Relaxed point defects in LuIn3O6 (P1)

Each is one defect in a periodic cell, named by the atoms that it adds and removes. Nearby atoms may have rearranged, and its site needn't be the most stable one. Unless it was free, the lattice is the bulk crystal's, which may come from another functional.

One interstitial In atom (In25Lu8O48, charge +1), loosely relaxed in r2SCAN:
81
Lattice="-5.8788 4.1343 -7.2479 5.8495 -4.1975 -7.2481 -5.9194 -8.3326 -0.0007" pbc="T T T"
O -5.142 -7.069 -13.044
O -0.709 -1.265 -12.73
In -3.004 -6.916 -12.493
O -3.595 -4.763 -12.452
In -6.033 -8.122 -11.395
O -3.413 -2.096 -11.062
O -2.239 0.465 -11.059
O -0.426 -3.628 -11.028
O -1.686 -6.152 -10.885
In -8.472 -5.751 -10.875
O -3.833 -8.014 -10.704
Lu -2.572 -4.045 -10.678
O -6.192 -5.855 -10.633
O 2.303 -2.781 -9.36
O -6.588 -2.626 -9.384
Lu -2.569 -0.899 -9.316
O -0.228 -0.64 -9.335
In -2.172 -7.051 -9.054
In -4.943 -7.042 -9.094
O -3.81 -5.164 -9.144
In 0.177 -2.886 -9.05
O -1.731 -9.082 -8.957
O -4.671 -0.637 -8.967
O -8.182 -4.969 -8.807
O 0.623 -5.024 -8.811
In 2.87 -4.838 -8.831
In -6.054 -4.539 -8.823
O -1.998 -2.942 -8.758
In -3.031 -10.046 -7.461
In -5.952 -1.629 -7.476
O 0.628 -8.266 -7.424
O -3.827 -7.926 -7.404
O -2.243 0.046 -7.369
O -6.759 0.402 -7.354
O -4.656 2.285 -7.444
In 2.877 -8.346 -7.258
O -1.699 -5.975 -7.334
O -6.179 -6.267 -7.233
O 2.575 -6.24 -7.169
Lu -2.98 -4.162 -7.236
O -5.133 -3.589 -7.116
O 3.69 -3.644 -7.106
O -8.067 -2.094 -7.106
O 0.752 -2.104 -7.062
In -8.493 -6.141 -7.031
In 0.393 -6.142 -6.982
In -0.109 -0.137 -6.993
O -2.169 -2.839 -5.752
O -2.033 -9.345 -5.688
O -4.944 -1.016 -5.712
In -5.497 1.117 -5.71
In -2.584 -7.175 -5.639
O -7.905 -4.619 -5.57
O 0.907 -4.594 -5.56
In 0.135 -9.118 -5.462
In -5.735 -4.919 -5.461
In 3.036 -4.942 -5.495
O -3.574 -5.289 -5.353
In -2.815 -0.789 -5.423
In -0.046 -2.742 -5.165
O -0.463 -7.067 -5.091
O -0.688 -0.614 -5.066
O -3.402 1.284 -5.125
In -2.964 -3.745 -3.871
O -3.379 -7.796 -3.769
O -6.354 -6.258 -3.839
O -5.202 -3.645 -3.758
In -5.45 -1.512 -3.654
Lu -8.47 -5.729 -3.643
Lu 0.354 -5.66 -3.65
O -0.876 -3.841 -3.465
O 1.242 -2.001 -3.533
O -3.284 -1.605 -3.459
Lu -5.517 -8.214 -3.371
Lu -5.455 -5.088 -2.092
O -3.236 -4.85 -2.07
O -0.874 -0.926 -1.915
In -2.816 -6.973 -1.813
In 0.157 -2.859 -1.819
O -4.946 -7.109 -1.504
Lu -0.028 -0.027 -0.067

One interstitial In atom (In25Lu8O48, charge +2, atomic moments summing to 0.7 μB), loosely relaxed in r2SCAN:
81
Lattice="-5.8788 4.1343 -7.2479 5.8495 -4.1975 -7.2481 -5.9194 -8.3326 -0.0007" pbc="T T T"
O -5.146 -7.065 -13.038
O -0.702 -1.261 -12.72
In -3.002 -6.912 -12.495
O -3.595 -4.767 -12.448
In -6.037 -8.111 -11.4
O -3.41 -2.092 -11.059
O -2.233 0.47 -11.059
O -0.426 -3.627 -11.026
O -1.69 -6.155 -10.87
In -8.477 -5.752 -10.873
O -3.842 -8.008 -10.701
Lu -2.571 -4.041 -10.677
O -6.181 -5.871 -10.607
O 2.297 -2.775 -9.358
O -6.585 -2.631 -9.386
Lu -2.573 -0.892 -9.315
O -0.222 -0.596 -9.322
In -2.154 -7.052 -9.052
In -4.93 -7.042 -9.093
O -3.824 -5.178 -9.137
O -1.735 -9.073 -8.961
In 0.178 -2.89 -9.048
O -4.672 -0.639 -8.965
O -8.179 -4.972 -8.807
O 0.617 -5.027 -8.809
In 2.868 -4.84 -8.829
In -6.06 -4.536 -8.817
O -1.988 -2.939 -8.757
In -3.029 -10.049 -7.464
In -5.954 -1.627 -7.475
O 0.626 -8.266 -7.425
O -3.836 -7.927 -7.417
O -2.238 0.05 -7.366
O -6.762 0.401 -7.352
O -4.66 2.284 -7.444
In 2.876 -8.345 -7.259
O -6.163 -6.28 -7.277
O -1.703 -5.987 -7.337
O 2.575 -6.239 -7.167
Lu -2.98 -4.163 -7.233
O -5.137 -3.596 -7.118
O 3.688 -3.643 -7.104
O -8.067 -2.096 -7.106
O 0.75 -2.1 -7.065
In -8.5 -6.145 -7.036
In 0.396 -6.143 -6.979
In -0.115 -0.146 -6.994
O -2.173 -2.84 -5.752
O -2.031 -9.344 -5.687
O -4.945 -1.017 -5.713
In -5.499 1.115 -5.712
In -2.58 -7.174 -5.636
O -7.903 -4.623 -5.576
O 0.906 -4.593 -5.562
In 0.14 -9.116 -5.464
In -5.732 -4.92 -5.464
In 3.037 -4.943 -5.495
O -3.576 -5.294 -5.359
In -2.816 -0.788 -5.419
In -0.05 -2.743 -5.163
O -0.462 -7.072 -5.089
O -0.685 -0.613 -5.069
O -3.402 1.288 -5.128
In -2.965 -3.741 -3.869
O -3.374 -7.802 -3.772
O -6.352 -6.257 -3.849
O -5.203 -3.644 -3.763
In -5.447 -1.511 -3.656
Lu -8.469 -5.731 -3.647
Lu 0.352 -5.656 -3.65
O -0.878 -3.841 -3.466
O 1.242 -2.003 -3.533
O -3.285 -1.6 -3.459
Lu -5.517 -8.219 -3.369
Lu -5.451 -5.089 -2.095
O -3.236 -4.85 -2.071
O -0.877 -0.923 -1.914
In -2.815 -6.971 -1.815
In 0.15 -2.86 -1.818
O -4.942 -7.112 -1.503
Lu -0.031 -0.029 -0.067

O in place of one Lu atom (In24Lu7O49, charge +1, atomic moments summing to 1.7 μB), loosely relaxed in r2SCAN:
80
Lattice="-5.8788 4.1343 -7.2479 5.8495 -4.1975 -7.2481 -5.9194 -8.3326 -0.0007" pbc="T T T"
In -2.979 -4.218 -14.489
O -5.143 -7.029 -12.995
In -5.715 -4.958 -12.682
In -2.748 -0.833 -12.692
O -0.555 -1.198 -12.632
In -3.033 -6.873 -12.417
O -3.549 -4.745 -12.439
O -3.435 -2.163 -11.184
O -2.197 0.564 -11.189
In -5.983 -7.961 -11.118
O -0.378 -3.684 -11.076
Lu -2.661 -9.893 -10.894
Lu -5.453 -1.582 -10.921
O -1.753 -6.178 -10.768
In 0.343 -5.762 -10.849
O -3.87 -8.043 -10.715
O -6.257 -5.767 -10.713
Lu -2.54 -3.988 -10.606
O 2.318 -2.812 -9.41
O -6.426 -2.689 -9.306
O -0.179 -0.727 -9.306
In -2.809 -7.041 -9.064
O -3.841 -5.093 -9.137
In 0.191 -2.867 -9.083
O -1.804 -8.991 -8.99
O -4.4 -0.607 -8.855
O 0.671 -5.036 -8.811
O -8.154 -4.941 -8.832
In -5.935 -4.843 -8.835
In 2.872 -4.831 -8.806
O -3.015 -0.647 -8.8
O -1.837 -3.157 -8.678
O -2.554 -0.061 -7.648
In -2.996 -10.028 -7.485
O -4.666 2.303 -7.48
O 0.662 -8.258 -7.396
O -1.747 -6.053 -7.408
In -5.998 -1.798 -7.366
O -6.661 0.305 -7.435
Lu -0.078 -12.487 -7.254
In -5.881 -8.381 -7.322
O -3.823 -7.91 -7.343
O -6.382 -6.324 -7.167
O 2.639 -6.25 -7.161
Lu -2.964 -4.223 -7.234
O -5.151 -3.723 -7.074
O 3.711 -3.642 -7.115
O -8.093 -2.113 -7.085
O 0.826 -2.092 -7.097
In 0.359 -6.139 -7.021
In -8.518 -5.993 -7.034
O -2.004 -9.324 -5.729
In -2.573 -7.187 -5.688
O -2.133 -2.874 -5.706
O -4.906 -1.069 -5.712
In -5.473 1.113 -5.724
O 0.918 -4.605 -5.588
O -7.918 -4.56 -5.541
In -5.741 -4.968 -5.437
In -2.78 -0.844 -5.355
O -3.561 -5.315 -5.324
O -0.662 -0.513 -5.32
In 0.004 -2.726 -5.247
O -3.305 1.245 -5.25
O -0.474 -7.035 -5.09
In -2.932 -3.778 -3.852
O -3.37 -7.79 -3.791
O -6.387 -6.227 -3.824
O -5.176 -3.664 -3.755
In -2.591 -9.856 -3.661
O 1.212 -1.958 -3.577
Lu -5.536 -8.173 -3.449
O -0.786 -3.871 -3.42
O -3.269 -1.635 -3.434
Lu -5.518 -5.044 -2.056
O -3.225 -4.866 -2.062
In 0.117 -2.756 -1.851
O -0.87 -0.859 -1.942
In -2.754 -6.973 -1.844
O -4.93 -7.098 -1.538

O in place of one Lu atom (In24Lu7O49, charge -1), loosely relaxed in r2SCAN:
80
Lattice="-5.8788 4.1343 -7.2479 5.8495 -4.1975 -7.2481 -5.9194 -8.3326 -0.0007" pbc="T T T"
In -2.976 -4.214 -14.482
O -5.143 -7.031 -13.004
In -5.701 -4.956 -12.673
In -2.757 -0.818 -12.658
O -0.563 -1.199 -12.638
O -3.537 -4.77 -12.451
In -3.018 -6.887 -12.434
O -2.185 0.605 -11.269
O -3.459 -2.199 -11.205
In -6.012 -7.969 -11.085
O -0.376 -3.678 -11.076
Lu -2.666 -9.88 -10.896
In 0.346 -5.749 -10.85
Lu -5.423 -1.575 -10.9
O -3.852 -8.03 -10.75
O -1.741 -6.184 -10.771
O -6.235 -5.747 -10.715
Lu -2.535 -3.982 -10.585
O 2.322 -2.8 -9.403
O -6.448 -2.723 -9.337
O -0.148 -0.733 -9.308
In -2.829 -7.05 -9.075
O -3.854 -5.12 -9.136
In 0.165 -2.84 -9.082
O -1.796 -8.986 -8.99
O -8.164 -4.971 -8.836
O 0.694 -5.034 -8.812
In -5.94 -4.843 -8.831
In 2.877 -4.831 -8.812
O -4.526 -0.565 -8.792
O -1.8 -3.281 -8.676
O -3.035 -0.622 -8.739
In -3.013 -10.026 -7.486
O -2.534 0.012 -7.5
O -4.67 2.32 -7.459
O 0.671 -8.261 -7.401
O -1.746 -6.093 -7.41
In -5.946 -1.76 -7.415
In -0.015 -0.06 -7.358
O -6.696 0.34 -7.41
O -3.844 -7.925 -7.343
Lu -2.945 -4.23 -7.257
Lu -0.089 -12.492 -7.241
O -6.333 -6.297 -7.16
O 2.625 -6.239 -7.147
In -8.513 -6.066 -7.051
O -5.136 -3.696 -7.086
O 3.708 -3.642 -7.137
O -8.063 -2.117 -7.103
O 0.818 -2.102 -7.081
In 0.362 -6.13 -7.016
O -1.984 -9.301 -5.757
In -2.569 -7.195 -5.694
O -2.146 -2.874 -5.71
O -4.932 -1.062 -5.697
In -5.483 1.122 -5.716
O -7.907 -4.582 -5.568
O 0.906 -4.596 -5.577
In -5.735 -4.964 -5.456
In -2.791 -0.833 -5.413
O -3.558 -5.325 -5.314
O -0.652 -0.512 -5.306
In -0.01 -2.717 -5.236
O -3.337 1.262 -5.198
O -0.461 -7.024 -5.092
In -2.93 -3.772 -3.857
O -3.365 -7.801 -3.791
O -6.385 -6.228 -3.821
O -5.172 -3.664 -3.764
In -2.579 -9.881 -3.685
O 1.205 -1.947 -3.579
O -3.266 -1.625 -3.455
Lu -5.535 -8.181 -3.445
O -0.801 -3.86 -3.429
Lu -5.515 -5.043 -2.063
O -3.225 -4.866 -2.063
O -0.861 -0.874 -1.941
In -2.749 -6.991 -1.841
In 0.167 -2.782 -1.842
O -4.927 -7.096 -1.537

O in place of one Lu atom (In24Lu7O49, charge -3), loosely relaxed in r2SCAN:
80
Lattice="-5.8788 4.1343 -7.2479 5.8495 -4.1975 -7.2481 -5.9194 -8.3326 -0.0007" pbc="T T T"
Lu -5.92 -8.37 -14.478
In -3.001 -4.19 -14.432
O -5.151 -7.028 -12.988
In -5.72 -4.954 -12.633
O -0.576 -1.149 -12.613
In -2.994 -6.915 -12.442
O -3.554 -4.853 -12.416
O -3.427 -2.398 -11.73
O -2.186 0.592 -11.228
In -5.998 -7.975 -11.065
O -0.382 -3.659 -11.04
Lu -2.644 -9.869 -10.879
In -8.469 -5.75 -10.864
O -3.813 -8.008 -10.752
Lu -5.425 -1.506 -10.797
O -1.709 -6.199 -10.741
O -6.242 -5.768 -10.68
Lu -2.506 -4.045 -10.562
O -3.434 -2.099 -10.237
O -6.519 -2.804 -9.4
O 2.351 -2.794 -9.369
O -0.002 -0.75 -9.317
O -3.85 -5.141 -9.122
In -8.625 -2.856 -9.064
In 0.199 -2.843 -9.055
O -1.785 -8.969 -8.953
In -2.835 -7.051 -9.042
In -5.718 1.296 -9.023
O -4.906 -0.573 -8.874
O 0.715 -5.056 -8.812
O -8.183 -4.993 -8.795
In -5.94 -4.811 -8.805
In 2.894 -4.835 -8.845
O -1.7 -3.418 -8.616
In -3.037 -9.989 -7.468
In -5.931 -1.664 -7.467
O 0.67 -8.255 -7.362
O -1.751 -6.102 -7.375
O -4.648 2.332 -7.408
O -3.86 -7.927 -7.309
In -0.092 -0.04 -7.33
O -2.208 0.112 -7.33
O 2.587 -6.189 -7.171
Lu -2.967 -4.226 -7.234
O 3.756 -3.586 -7.172
O -6.809 0.466 -7.23
O -6.2 -6.205 -7.148
O -5.128 -3.617 -7.083
O -8.044 -2.101 -7.101
In -8.467 -6.18 -7.036
In 0.357 -6.098 -6.972
O 0.817 -2.099 -7.049
O -2.004 -9.317 -5.711
In -2.572 -7.193 -5.66
O -2.173 -2.844 -5.741
O -4.941 -1.026 -5.685
In -5.498 1.16 -5.67
O -7.894 -4.604 -5.563
In -5.724 -4.929 -5.46
In 3.14 -4.8 -5.511
O 0.93 -4.55 -5.528
In -2.769 -0.765 -5.513
O -3.554 -5.313 -5.293
In -0.036 -2.682 -5.192
O -0.589 -0.545 -5.178
O -0.464 -7.016 -5.078
O -3.415 1.309 -5.083
In -2.944 -3.728 -3.866
O -3.375 -7.792 -3.765
O -6.362 -6.213 -3.791
O -5.168 -3.648 -3.752
In -5.477 -1.524 -3.618
O -0.872 -3.808 -3.485
O 1.226 -1.954 -3.516
O -3.253 -1.576 -3.497
Lu -5.524 -8.194 -3.398
Lu -5.501 -5.023 -2.046
O -3.232 -4.838 -2.043
O -0.843 -0.898 -1.896
O -4.917 -7.068 -1.497

O in place of one Lu atom (In24Lu7O49, charge -5), loosely relaxed in r2SCAN:
80
Lattice="-5.8788 4.1343 -7.2479 5.8495 -4.1975 -7.2481 -5.9194 -8.3326 -0.0007" pbc="T T T"
Lu -5.887 -8.317 -14.46
In -2.968 -4.165 -14.467
O -5.126 -6.94 -12.967
O -0.48 -1.115 -12.637
O -3.4 -4.768 -12.508
In -2.983 -6.866 -12.439
In -5.598 -4.784 -12.386
O -3.131 -2.073 -11.325
O -2.198 0.633 -11.285
In -6.011 -7.964 -11.063
O -0.382 -3.637 -11.046
Lu -2.648 -9.864 -10.878
In -8.446 -5.732 -10.87
In 0.339 -5.671 -10.875
O -3.803 -8.023 -10.768
Lu -5.197 -1.653 -10.793
O -1.732 -6.169 -10.734
O -6.297 -5.898 -10.61
Lu -2.709 -3.968 -10.536
O -4.843 -3.746 -10.539
O 2.344 -2.77 -9.354
O -6.663 -2.566 -9.314
O 0.029 -0.726 -9.307
In 0.141 -2.819 -9.072
In -5.622 1.259 -9.059
In -2.814 -7.093 -9.029
O -1.788 -8.989 -8.936
O -3.808 -5.313 -8.899
In 2.911 -4.798 -8.851
In -5.869 -4.676 -8.919
O -4.717 -0.611 -8.916
O 0.701 -4.998 -8.809
O -8.164 -4.924 -8.805
O -1.834 -3.24 -8.657
In -5.913 -1.621 -7.516
In -3.017 -10 -7.406
O -1.714 -6.079 -7.413
O -4.61 2.36 -7.431
O 0.675 -8.226 -7.327
O -3.843 -7.963 -7.254
In -0.066 -0.002 -7.329
O -2.186 0.139 -7.339
O -6.743 0.479 -7.305
O -6.189 -6.159 -7.16
O 2.618 -6.176 -7.216
Lu -2.943 -4.223 -7.23
O 3.783 -3.588 -7.163
In -8.419 -6.138 -7.063
O -5.099 -3.57 -7.089
O -8.047 -2.085 -7.082
In 0.368 -6.078 -6.978
O 0.805 -2.104 -7.046
O -1.935 -9.266 -5.68
In -2.555 -7.16 -5.663
O -2.147 -2.826 -5.723
O -4.931 -0.999 -5.705
In -5.482 1.173 -5.672
O -7.887 -4.582 -5.558
In -5.716 -4.888 -5.479
In 3.178 -4.868 -5.492
O 0.973 -4.56 -5.547
In -2.755 -0.756 -5.533
O -3.553 -5.279 -5.279
In -0.006 -2.714 -5.175
O -0.576 -0.529 -5.179
O -0.531 -6.865 -5.14
O -3.385 1.318 -5.094
In -2.909 -3.701 -3.852
O -3.396 -7.769 -3.773
O -6.355 -6.18 -3.789
O -5.173 -3.603 -3.748
O -0.838 -3.792 -3.467
O 1.24 -1.918 -3.525
O -3.261 -1.537 -3.5
Lu -5.525 -8.173 -3.397
Lu -5.508 -4.97 -2.016
O -3.269 -4.768 -2.039
O -0.814 -0.884 -1.885
In -2.786 -6.942 -1.804
O -4.932 -7.017 -1.503

O in place of one Lu atom (In24Lu7O49, charge +2, atomic moments summing to 0.9 μB), loosely relaxed in r2SCAN:
80
Lattice="-5.8788 4.1343 -7.2479 5.8495 -4.1975 -7.2481 -5.9194 -8.3326 -0.0007" pbc="T T T"
O -5.113 -6.997 -13.013
O -0.56 -1.184 -12.643
In -3.037 -6.876 -12.409
O -3.558 -4.663 -12.413
In -6.026 -7.914 -11.196
O -3.424 -2.241 -11.238
O -2.228 0.538 -11.171
O -0.358 -3.704 -11.067
Lu -2.67 -9.904 -10.892
O -1.768 -6.206 -10.78
O -3.943 -8.072 -10.67
O -6.267 -5.761 -10.725
Lu -2.49 -4.056 -10.563
O 2.303 -2.819 -9.402
O -6.436 -2.681 -9.296
O -0.096 -0.703 -9.333
O -3.839 -5.107 -9.13
O -1.812 -8.986 -8.996
In -2.816 -7.053 -9.046
In 0.196 -2.945 -9.046
O -4.371 -0.621 -8.88
O 0.677 -5.071 -8.818
O -8.152 -4.937 -8.828
In -5.938 -4.847 -8.836
In 2.886 -4.84 -8.821
O -2.979 -0.635 -8.832
O -1.848 -3.119 -8.697
O -2.503 -0.062 -7.671
In -2.995 -10.024 -7.49
O -4.663 2.297 -7.476
O 0.671 -8.256 -7.389
O -1.749 -6.056 -7.405
In -6.007 -1.799 -7.354
O -6.654 0.305 -7.435
O -3.828 -7.918 -7.336
In -5.867 -8.364 -7.249
O -6.382 -6.321 -7.159
O 2.639 -6.232 -7.153
Lu -2.962 -4.208 -7.234
O -5.161 -3.724 -7.077
O 3.734 -3.623 -7.141
O -8.115 -2.085 -7.059
O 0.807 -2.086 -7.102
In 0.357 -6.141 -7.018
In -8.521 -5.989 -7.031
O -2.009 -9.318 -5.732
In -2.58 -7.18 -5.679
O -2.125 -2.874 -5.703
O -4.904 -1.067 -5.716
In -5.471 1.117 -5.721
O 0.935 -4.61 -5.57
In 3.133 -4.91 -5.488
O -7.94 -4.555 -5.526
In 0.143 -9.07 -5.441
In -5.748 -4.968 -5.434
In -2.782 -0.847 -5.357
O -3.567 -5.312 -5.329
O -0.665 -0.52 -5.295
O -3.302 1.238 -5.254
In 0.002 -2.729 -5.237
O -0.473 -7.019 -5.082
In -2.937 -3.789 -3.855
O -3.369 -7.792 -3.788
O -6.397 -6.229 -3.821
O -5.179 -3.67 -3.76
In -2.604 -9.866 -3.663
Lu 0.391 -5.707 -3.662
O 1.202 -1.961 -3.576
In -5.493 -1.584 -3.619
Lu -5.531 -8.166 -3.44
O -0.791 -3.884 -3.416
O -3.264 -1.646 -3.44
Lu -5.524 -5.04 -2.058
O -3.228 -4.864 -2.061
O -0.862 -0.864 -1.94
In -2.76 -6.972 -1.84
In 0.123 -2.759 -1.847
O -4.926 -7.089 -1.54
Lu -5.909 -8.291 -0.03
In -2.942 -4.129 -0.013

O in place of one Lu atom (In24Lu7O49, charge -2, atomic moments summing to 0.9 μB), loosely relaxed in r2SCAN:
80
Lattice="-5.8788 4.1343 -7.2479 5.8495 -4.1975 -7.2481 -5.9194 -8.3326 -0.0007" pbc="T T T"
Lu -5.916 -8.367 -14.483
In -2.991 -4.191 -14.463
O -5.14 -7.019 -12.991
In -5.715 -4.95 -12.65
O -0.586 -1.161 -12.627
In -3 -6.9 -12.445
O -3.538 -4.78 -12.422
O -3.46 -2.311 -11.508
O -2.194 0.577 -11.204
In -5.996 -7.971 -11.066
O -0.401 -3.665 -11.052
Lu -2.656 -9.864 -10.888
In -8.46 -5.754 -10.874
O -3.817 -7.996 -10.757
Lu -5.48 -1.516 -10.803
O -1.721 -6.183 -10.746
O -6.237 -5.761 -10.695
Lu -2.514 -4.082 -10.54
O -3.379 -2.006 -10.04
O -6.518 -2.792 -9.373
O 2.358 -2.799 -9.377
O 0.009 -0.753 -9.328
O -3.856 -5.137 -9.117
In -8.638 -2.865 -9.061
In 0.208 -2.834 -9.078
O -1.789 -8.963 -8.961
In -2.853 -7.063 -9.038
O -4.845 -0.596 -8.897
O -8.182 -4.994 -8.798
O 0.713 -5.041 -8.806
In -5.951 -4.833 -8.806
In 2.902 -4.83 -8.843
O -1.719 -3.395 -8.638
In -3.036 -9.993 -7.478
In -5.933 -1.701 -7.453
O 0.674 -8.243 -7.375
O -1.758 -6.092 -7.384
O -2.232 0.088 -7.353
O -4.652 2.32 -7.421
O -3.87 -7.936 -7.305
In -0.103 -0.054 -7.341
O -6.755 0.421 -7.328
Lu -2.978 -4.224 -7.22
O 3.759 -3.589 -7.172
O -6.208 -6.219 -7.145
O 2.608 -6.195 -7.134
O -5.129 -3.635 -7.081
O -8.052 -2.088 -7.096
O 0.813 -2.119 -7.063
In -8.465 -6.194 -7.04
In 0.351 -6.101 -6.982
O -1.999 -9.319 -5.72
In -2.582 -7.198 -5.666
O -2.162 -2.856 -5.734
O -4.945 -1.027 -5.696
In -5.493 1.153 -5.684
O -7.904 -4.598 -5.575
In -5.736 -4.939 -5.455
In 3.14 -4.793 -5.505
O 0.935 -4.576 -5.515
In -2.761 -0.767 -5.513
O -3.558 -5.313 -5.296
In -0.027 -2.689 -5.207
O -0.585 -0.55 -5.193
O -0.465 -7.014 -5.079
O -3.414 1.303 -5.093
In -2.947 -3.73 -3.865
O -3.369 -7.798 -3.767
O -6.372 -6.214 -3.794
O -5.175 -3.644 -3.756
In -5.472 -1.524 -3.622
O -0.859 -3.822 -3.47
O 1.227 -1.958 -3.534
O -3.253 -1.579 -3.496
Lu -5.525 -8.188 -3.409
Lu -5.51 -5.024 -2.051
O -3.23 -4.842 -2.051
O -0.841 -0.894 -1.902
In 0.193 -2.81 -1.809
O -4.919 -7.066 -1.502

O in place of one Lu atom (In24Lu7O49, charge -4, atomic moments summing to 0.9 μB), loosely relaxed in r2SCAN:
80
Lattice="-5.8788 4.1343 -7.2479 5.8495 -4.1975 -7.2481 -5.9194 -8.3326 -0.0007" pbc="T T T"
Lu -5.899 -8.322 -14.454
In -2.96 -4.168 -14.482
O -5.123 -6.945 -12.967
O -0.525 -1.125 -12.62
In -2.969 -6.872 -12.453
In -5.599 -4.784 -12.473
O -3.384 -4.771 -12.513
O -3.22 -2.099 -11.249
O -2.18 0.603 -11.231
In -5.984 -7.942 -11.065
O -0.387 -3.638 -11.042
Lu -2.645 -9.863 -10.877
In -8.444 -5.733 -10.877
In 0.359 -5.681 -10.871
O -3.794 -8.007 -10.772
Lu -5.314 -1.564 -10.787
O -1.717 -6.182 -10.731
O -6.258 -5.809 -10.647
O -4.731 -3.638 -10.648
Lu -2.612 -4.037 -10.516
O 2.352 -2.774 -9.352
O -6.627 -2.656 -9.329
O 0.039 -0.716 -9.314
In 0.159 -2.81 -9.068
In -2.824 -7.09 -9.027
O -3.816 -5.268 -8.959
In -5.629 1.278 -9.043
O -1.786 -8.983 -8.937
In -5.88 -4.698 -8.881
O -4.749 -0.609 -8.918
O -8.164 -4.952 -8.811
O 0.704 -4.998 -8.804
In 2.912 -4.802 -8.837
O -1.819 -3.242 -8.659
In -5.909 -1.627 -7.504
In -3.02 -9.998 -7.418
O -1.734 -6.068 -7.423
O -4.618 2.366 -7.412
O 0.681 -8.216 -7.34
O -3.849 -7.955 -7.267
In -0.076 -0.007 -7.329
O -2.194 0.134 -7.337
O -6.743 0.476 -7.301
O -6.184 -6.163 -7.165
O 2.61 -6.174 -7.176
Lu -2.944 -4.208 -7.226
In -8.427 -6.147 -7.056
O -5.097 -3.576 -7.095
O 3.768 -3.591 -7.14
O -8.031 -2.093 -7.102
In 0.353 -6.067 -6.981
O 0.804 -2.102 -7.046
O -1.943 -9.278 -5.686
In -2.574 -7.163 -5.669
O -2.148 -2.826 -5.722
O -4.931 -1.002 -5.697
In -5.482 1.174 -5.669
O -7.884 -4.587 -5.562
In -5.716 -4.898 -5.474
In 3.16 -4.864 -5.475
O 0.972 -4.554 -5.526
In -2.754 -0.751 -5.522
O -3.556 -5.279 -5.288
In -0.012 -2.694 -5.177
O -0.576 -0.526 -5.176
O -0.547 -6.868 -5.146
O -3.394 1.319 -5.086
In -2.921 -3.703 -3.855
O -3.394 -7.774 -3.772
O -6.354 -6.185 -3.788
O -5.17 -3.61 -3.748
O -0.85 -3.784 -3.461
O 1.245 -1.929 -3.523
O -3.254 -1.543 -3.49
Lu -5.527 -8.176 -3.391
Lu -5.507 -4.982 -2.024
O -3.255 -4.795 -2.045
O -0.818 -0.885 -1.875
In -2.782 -6.966 -1.806
O -4.931 -7.027 -1.494

O in place of one In atom (In23Lu8O49, charge +1, atomic moments summing to 1.7 μB), loosely relaxed in r2SCAN:
80
Lattice="-5.8788 4.1343 -7.2479 5.8495 -4.1975 -7.2481 -5.9194 -8.3326 -0.0007" pbc="T T T"
Lu -5.95 -8.375 -14.415
O -5.019 -6.987 -13.102
O -0.714 -1.29 -12.702
In -3.007 -6.859 -12.537
O -3.537 -4.709 -12.482
O -3.428 -2.112 -11.06
O -0.425 -3.717 -11.03
O -2.39 0.486 -11.021
In -8.416 -5.751 -10.914
O -1.824 -6.264 -10.801
O -6.259 -5.631 -10.731
Lu -2.593 -4.057 -10.666
O -5.507 -8.248 -10.573
O -4.096 -8.165 -10.535
O -0.064 -0.643 -9.451
O -6.491 -2.77 -9.379
O 2.302 -2.821 -9.382
Lu -2.563 -0.874 -9.379
O -3.808 -5.096 -9.137
O -1.839 -8.946 -9.036
In -2.759 -7 -8.982
In 0.207 -3.013 -9.043
O -4.646 -0.639 -8.969
O 0.657 -5.093 -8.829
O -8.16 -5.011 -8.805
In 2.911 -4.877 -8.828
In -5.93 -4.81 -8.814
O -1.912 -2.905 -8.769
In -3.031 -10.016 -7.499
In -5.909 -1.688 -7.509
O -2.133 0.056 -7.451
O 0.65 -8.27 -7.414
O -1.736 -5.998 -7.391
O -6.727 0.378 -7.368
O -4.65 2.293 -7.41
O -3.834 -7.911 -7.33
O 2.586 -6.234 -7.153
Lu -2.958 -4.159 -7.242
O 0.72 -2.034 -7.164
In -5.9 -8.274 -7.123
O -6.251 -6.181 -7.105
O -5.108 -3.63 -7.096
O 3.691 -3.619 -7.125
O -8.016 -2.09 -7.136
In 0.365 -6.159 -7
In -8.48 -6.126 -7.023
O -2.129 -2.832 -5.759
O -2.025 -9.332 -5.749
In -2.568 -7.171 -5.651
O -4.92 -1.041 -5.723
In -5.495 1.099 -5.698
O 0.91 -4.573 -5.589
In 0.156 -9.132 -5.462
In 3.077 -4.905 -5.469
O -7.966 -4.576 -5.474
In -2.749 -0.793 -5.466
In -5.73 -4.901 -5.439
O -3.548 -5.278 -5.35
In -0.007 -2.694 -5.212
O -0.594 -0.547 -5.155
O -3.366 1.251 -5.163
O -0.461 -7.044 -5.127
In -2.939 -3.74 -3.871
O -3.351 -7.801 -3.776
O -6.361 -6.26 -3.812
O -5.188 -3.662 -3.757
Lu -8.452 -5.781 -3.652
In -5.505 -1.582 -3.66
Lu 0.346 -5.678 -3.649
O -0.846 -3.823 -3.473
O 1.257 -1.981 -3.549
O -3.278 -1.599 -3.486
Lu -5.494 -8.211 -3.351
Lu -5.507 -5.063 -2.057
O -3.24 -4.869 -2.089
O -0.837 -0.917 -1.877
In -2.758 -7.01 -1.824
In 0.187 -2.844 -1.814
O -4.925 -7.098 -1.492
In -2.951 -4.143 -0.038
